Relaxed point defects in TbH3S3 (P63/m)

Each is one defect in a periodic cell, named by the atoms that it adds and removes. Nearby atoms may have rearranged, and its site needn't be the most stable one. Unless it was free, the lattice is the bulk crystal's, which may come from another functional.

S in place of one H atom (H35S37Tb12, charge +1), loosely relaxed in r2SCAN:
84
Lattice="7.8346 0 -8.3459 -3.9173 6.7849 -8.3459 3.9173 6.7849 8.3459" pbc="T T T"
H 5.253 5.846 -13.634
H 2.396 6.063 -13.55
H 3.862 5.104 -11.458
H 5.407 7.531 -11.528
H 2.443 7.705 -11.517
H 2.464 5.98 -9.466
S 5.894 4.605 -9.427
H 5.482 5.885 -9.407
S 1.139 6.197 -9.432
H 3.99 8.49 -9.432
S 4.84 9.529 -9.394
S -3.014 7.474 -7.812
Tb 0.035 4.48 -7.39
H 7.713 11.877 -7.358
S 2.989 4.046 -7.291
H 3.81 5.109 -7.302
S -1.036 7.346 -7.341
S 6.752 7.384 -7.267
H 2.525 7.715 -7.317
S 2.02 8.958 -7.285
S 6.918 10.797 -7.306
Tb 3.945 11.312 -7.298
S 5.812 2.269 -7.214
Tb 7.728 4.62 -7.164
H 5.421 7.562 -7.249
H 6.351 1.041 -7.144
S -2.007 4.632 -5.315
H 2.369 6.072 -5.325
S 1.037 6.254 -5.331
H 7.977 1.766 -5.245
Tb 3.855 2.262 -5.185
S 0.876 2.769 -5.232
S 8.782 2.838 -5.188
S 8.958 6.244 -5.151
H 4.045 8.474 -5.198
Tb 0.018 9.112 -5.193
Tb 7.87 9.085 -5.205
S 4.866 9.537 -5.212
S 1.94 11.39 -5.212
S 4.978 13.003 -5.214
S 5.778 4.7 -5.094
H 5.335 5.968 -5.084
Tb -0.06 4.67 -3.288
S 5.927 2.192 -3.18
S -1.092 7.394 -3.174
H 2.468 7.641 -3.188
S 2.822 0.587 -3.068
Tb 7.882 4.567 -3.086
S 6.841 7.396 -3.124
H 5.515 7.612 -3.145
S 1.994 8.896 -3.127
S -0.881 10.846 -3.086
S 6.962 10.823 -3.128
Tb 3.937 11.298 -3.141
H -0.029 11.884 -3.06
S 2.825 3.956 -3.036
S 9.978 8.98 -2.982
H 3.539 5.079 -2.856
H -0.115 2.094 -1.469
Tb 4.07 2.234 -1.062
S 5.866 4.631 -1.062
H 5.337 5.866 -1.068
H 4.027 8.457 -1.053
S 4.872 9.501 -1.09
S 1.971 11.3 -1.074
H 2.357 5.974 -1.01
S 1.021 6.106 -1.036
H 10.278 6.084 -0.982
S 8.943 6.237 -0.989
Tb 0.007 9.031 -1.033
Tb 7.831 9.031 -1.006
H 1.401 12.519 -0.96
S 0.878 2.448 -0.568
H 3.904 5.02 0.847
S 3.023 4.019 1.023
H 5.402 7.553 1.048
S 2.005 8.897 1.042
S 6.733 7.371 1.069
H 2.467 7.636 1.098
H 2.431 5.961 3.055
H 3.945 8.514 3.082
H 5.347 5.847 3.151
H 2.582 7.743 5.069
H 5.409 7.557 5.288

S in place of one H atom (H35S37Tb12, charge -1), loosely relaxed in r2SCAN:
84
Lattice="7.8346 0 -8.3459 -3.9173 6.7849 -8.3459 3.9173 6.7849 8.3459" pbc="T T T"
H 4.24 8.47 -13.865
H 2.424 6.118 -13.655
H 3.834 5.101 -11.568
H 5.397 7.58 -11.531
H 2.455 7.74 -11.52
H 5.348 5.951 -9.473
S 5.82 4.695 -9.415
H 2.4 6.024 -9.438
S 1.069 6.209 -9.403
H 3.903 8.511 -9.423
S 4.796 9.513 -9.388
H 6.544 1.185 -7.296
S 5.838 2.335 -7.288
S 2.985 4.07 -7.295
Tb 0.003 4.513 -7.319
Tb 7.813 4.573 -7.307
H 3.804 5.134 -7.296
S -3.204 6.983 -7.291
S -1.169 7.307 -7.305
S 6.782 7.352 -7.295
H 5.45 7.52 -7.279
H 2.379 7.691 -7.304
S 1.912 8.951 -7.307
S 6.922 10.732 -7.3
Tb 3.948 11.299 -7.3
H 7.738 11.843 -7.315
H -2.616 5.675 -5.612
S 5.003 13.024 -5.254
Tb 3.891 2.289 -5.202
S 0.93 2.763 -5.204
S 8.779 2.85 -5.209
S -1.978 4.519 -5.239
S 5.846 4.694 -5.178
H 2.375 6.016 -5.184
S 1.047 6.215 -5.241
S 8.929 6.212 -5.171
H 3.903 8.518 -5.2
Tb 7.89 9.035 -5.226
Tb -0.071 9.077 -5.234
S 4.807 9.511 -5.213
S 1.945 11.42 -5.218
H 5.392 5.957 -5.129
S -1.108 7.389 -3.172
H 2.467 7.708 -3.201
S 1.973 8.955 -3.161
S 6.926 10.828 -3.168
S 2.821 0.587 -3.115
S 5.872 2.2 -3.137
S 3.003 4.077 -3.138
Tb -0.03 4.537 -3.145
Tb 7.855 4.542 -3.098
H 3.873 5.1 -3.14
S 6.799 7.388 -3.104
H 5.47 7.572 -3.12
S 9.844 8.968 -3.086
S -0.908 10.84 -3.081
Tb 3.919 11.326 -3.149
S 0.941 2.844 -1.052
H 2.379 6.037 -1.085
S 1.049 6.221 -1.086
H 4.037 8.489 -1.069
S 4.86 9.55 -1.08
S 1.959 11.312 -1.056
Tb 3.838 2.279 -1.029
S 5.871 4.634 -1.04
H 5.407 5.894 -1.021
S 8.936 6.236 -0.982
Tb 0.026 9.036 -1.035
Tb 7.831 9.087 -1.039
H 10.272 6.097 -0.911
H 0.283 1.695 -0.774
H 1.331 12.473 -0.707
S 3.05 4.117 1.035
H 3.977 5.09 1.031
S 6.739 7.409 1.042
H 2.452 7.551 1.029
H 5.414 7.633 1.043
S 2.037 8.829 1.029
H 5.399 5.895 3.105
H 2.422 6.018 3.14
H 4.027 8.484 3.145
H 3.844 5.106 5.31
H 5.406 7.535 5.25
H 2.539 7.738 5.337

S in place of one H atom (H35S37Tb12, charge -3), loosely relaxed in r2SCAN:
84
Lattice="7.8346 0 -8.3459 -3.9173 6.7849 -8.3459 3.9173 6.7849 8.3459" pbc="T T T"
S 4.061 6.831 -15.496
H 2.302 6.214 -13.778
H 4.252 8.481 -13.771
H 3.813 5.08 -11.698
H 5.471 7.533 -11.7
H 2.51 7.771 -11.692
S 5.718 4.713 -9.569
H 2.567 6.017 -9.642
H 5.281 5.981 -9.624
S 1.254 6.293 -9.595
H 3.929 8.365 -9.632
S 4.821 9.367 -9.578
S 5.688 2.367 -7.302
S 2.976 4.269 -7.313
Tb 7.487 4.477 -7.297
Tb 0.158 4.931 -7.299
H 3.893 5.249 -7.273
S 6.615 7.234 -7.317
S -0.768 7.486 -7.303
H 5.3 7.501 -7.27
H 2.629 7.638 -7.273
S 2.212 8.913 -7.312
S 6.838 10.536 -7.296
Tb 4.146 11.016 -7.313
H 6.811 0.82 -7.215
H 7.363 12.36 -7.209
H -2.566 5.69 -5.472
Tb 3.852 2.338 -5.293
S 8.801 2.882 -5.306
S -1.893 4.527 -5.324
Tb 7.819 8.968 -5.298
Tb 0.09 9.065 -5.314
S 4.876 12.972 -5.321
S 0.916 2.87 -5.246
S 8.83 6.145 -5.23
S 2.035 11.37 -5.238
H 2.564 5.929 -5.05
H 5.37 6.038 -5.062
S 5.743 4.748 -5.046
S 1.262 6.258 -5.015
H 3.848 8.418 -5.022
S 4.785 9.38 -5.034
S 5.896 2.216 -3.272
S -1.034 7.371 -3.268
S 6.911 10.805 -3.274
Tb -0.013 4.507 -3.153
S 2.83 0.623 -3.095
Tb 7.871 4.52 -3.126
H 3.739 5.1 -3.083
H 5.479 7.498 -3.053
S 9.811 8.928 -3.103
S -0.869 10.834 -3.091
Tb 3.914 11.355 -3.129
H 1.503 0.792 -2.982
S 2.974 3.998 -3.046
S 6.816 7.376 -3.04
H 10.314 7.687 -3.009
H 2.547 7.812 -3.034
S 1.974 9.025 -3.034
H -0.046 11.888 -2.964
Tb 4.014 2.242 -0.964
S 0.883 2.825 -0.954
S 5.982 4.537 -1.032
S 0.937 6.136 -1.04
Tb -0.062 8.992 -0.978
Tb 7.81 9.147 -0.98
S 4.861 9.72 -1.03
H 5.541 5.797 -0.886
H 2.252 5.9 -0.904
S 8.886 6.139 -0.94
H 3.996 8.705 -0.872
S 2.017 11.419 -0.932
H 0.194 1.684 -0.76
H 10.223 6.075 -0.795
H 1.417 12.606 -0.701
S 3.247 4.156 1.02
H 4.282 5.01 1.005
H 2.1 7.347 0.997
S 6.552 7.541 1.01
H 5.304 8.032 0.991
S 1.954 8.681 1.014
H 5.513 5.843 2.933
H 3.952 8.664 2.878
H 2.308 5.909 2.953

S in place of one H atom (H35S37Tb12, charge -2, atomic moments summing to 0.7 μB), loosely relaxed in r2SCAN:
84
Lattice="7.8346 0 -8.3459 -3.9173 6.7849 -8.3459 3.9173 6.7849 8.3459" pbc="T T T"
S 4.237 6.852 -15.568
H 4.246 8.445 -13.903
H 2.38 6.211 -13.805
H 3.828 5.098 -11.608
H 5.431 7.542 -11.599
H 2.475 7.738 -11.591
H 2.468 5.994 -9.518
H 5.338 5.963 -9.534
S 1.146 6.223 -9.453
H 3.922 8.45 -9.541
S 4.812 9.453 -9.463
S 5.785 4.7 -9.449
H 6.64 1.2 -7.281
S 5.795 2.339 -7.293
S 2.974 4.101 -7.298
Tb 0.023 4.639 -7.301
Tb 7.738 4.557 -7.298
H 3.815 5.147 -7.287
S 6.735 7.315 -7.306
S -0.992 7.371 -7.292
H 5.41 7.528 -7.281
H 2.489 7.683 -7.287
S 2.041 8.948 -7.302
S 6.882 10.697 -7.299
Tb 4.028 11.183 -7.306
H 7.639 12.137 -7.281
H -2.601 5.707 -5.577
S 8.788 2.832 -5.258
Tb -0.024 9.04 -5.281
Tb 7.854 9.058 -5.278
S 4.958 13.016 -5.286
Tb 3.869 2.279 -5.224
S 0.915 2.786 -5.201
S -1.96 4.546 -5.242
S 1.141 6.203 -5.162
S 8.905 6.198 -5.201
S 1.983 11.403 -5.226
S 5.811 4.71 -5.143
H 2.457 5.935 -5.103
H 5.39 5.984 -5.09
H 3.893 8.475 -5.09
S 4.804 9.46 -5.149
S 5.874 2.188 -3.169
S -1.073 7.382 -3.188
S 6.92 10.826 -3.198
Tb 3.927 11.339 -3.155
S 2.83 0.587 -3.105
S 2.989 4.021 -3.084
Tb -0.031 4.531 -3.144
Tb 7.864 4.523 -3.122
H 3.824 5.072 -3.089
S 6.805 7.382 -3.103
H 5.471 7.536 -3.099
H 2.476 7.744 -3.123
S 1.962 8.984 -3.121
S 9.823 8.958 -3.098
S -0.91 10.834 -3.11
S 1.026 6.194 -1.064
S 4.85 9.599 -1.073
Tb 3.894 2.228 -0.975
S 0.923 2.809 -0.999
S 5.919 4.597 -1.048
H 5.481 5.864 -0.977
H 2.348 5.966 -1.014
S 8.91 6.214 -0.974
H 4.014 8.55 -1.039
Tb -0.017 9.059 -1.005
Tb 7.821 9.088 -1.03
S 1.961 11.372 -1.031
H 10.243 6.154 -0.784
H 0.268 1.664 -0.693
H 1.362 12.548 -0.715
S 3.116 4.121 1.032
H 4.092 5.044 1.019
H 2.384 7.541 1.011
S 6.659 7.456 1.03
H 5.361 7.803 1.022
S 2.01 8.831 1.021
H 5.459 5.884 3.047
H 2.391 5.969 3.067
H 3.998 8.52 3.1
H 3.821 5.115 5.298
H 5.414 7.515 5.29
H 2.511 7.725 5.329

H in place of one S atom (H37S35Tb12, charge +1), loosely relaxed in r2SCAN:
84
Lattice="7.8346 0 -8.3459 -3.9173 6.7849 -8.3459 3.9173 6.7849 8.3459" pbc="T T T"
H 2.387 5.985 -13.56
H 4.101 8.385 -13.551
H 3.791 5.112 -11.434
H 2.427 7.63 -11.422
H 5.404 7.598 -11.437
S 5.849 4.59 -9.398
H 5.38 5.849 -9.393
H 3.984 8.459 -9.396
S 4.804 9.522 -9.375
S 0.865 6.245 -9.239
H 2.192 6.236 -9.029
H 6.431 0.897 -7.32
S 5.911 2.135 -7.32
S 2.982 3.998 -7.31
Tb 0.043 4.29 -7.296
Tb 7.82 4.5 -7.318
H 3.772 5.084 -7.304
S 6.735 7.351 -7.271
H -0.761 7.598 -7.325
H 5.408 7.557 -7.288
H 2.438 7.731 -7.305
H -1.391 8.005 -7.317
S 1.893 8.957 -7.302
S 6.874 10.811 -7.281
Tb 3.892 11.312 -7.308
H 7.704 11.866 -7.293
H 2.185 6.257 -5.552
S 0.856 6.25 -5.354
S 8.824 2.668 -5.313
S -1.991 4.649 -5.272
H -2.436 5.918 -5.291
Tb 3.928 2.211 -5.247
S 0.918 2.677 -5.169
S 5.865 4.554 -5.224
H 5.382 5.807 -5.199
S 8.916 6.17 -5.226
H 3.976 8.462 -5.193
Tb 7.799 9.052 -5.199
S 4.788 9.532 -5.208
S 1.911 11.405 -5.184
S 4.976 12.963 -5.207
Tb 0.02 9.141 -5.124
S 5.933 2.122 -3.165
S 2.977 4.087 -3.225
Tb 7.882 4.499 -3.158
H 3.796 5.15 -3.234
S 6.766 7.343 -3.158
H 5.436 7.527 -3.151
S 2.841 0.59 -3.124
Tb -0.014 4.51 -3.135
S -1.104 7.389 -3.101
H 2.464 7.714 -3.112
S 1.967 8.963 -3.084
S 9.813 8.975 -3.133
S -0.915 10.839 -3.074
S 6.881 10.839 -3.077
Tb 3.904 11.303 -3.105
Tb 3.948 2.371 -1.157
H 0.174 1.616 -1.068
S 5.841 4.605 -1.103
H 5.299 5.834 -1.115
S 1.053 6.176 -1.057
S 8.901 6.186 -1.055
H 3.981 8.417 -1.071
S 4.833 9.456 -1.087
S 0.978 2.689 -0.998
H 2.384 5.997 -1.043
H 10.231 6.006 -1.025
Tb -0.038 9.024 -1.006
Tb 7.832 9.006 -1.043
S 1.93 11.421 -0.961
H 1.47 12.684 -0.951
S 3.021 4.019 1.032
H 3.932 5.009 1.035
S 6.745 7.333 1.034
H 5.414 7.506 1.047
H 2.438 7.65 1.066
S 1.969 8.909 1.065
H 2.41 5.971 3.1
H 5.284 5.847 3.169
H 3.982 8.424 3.163
H 2.485 7.733 5.149
H 5.432 7.586 5.198
H 3.808 5.128 5.282
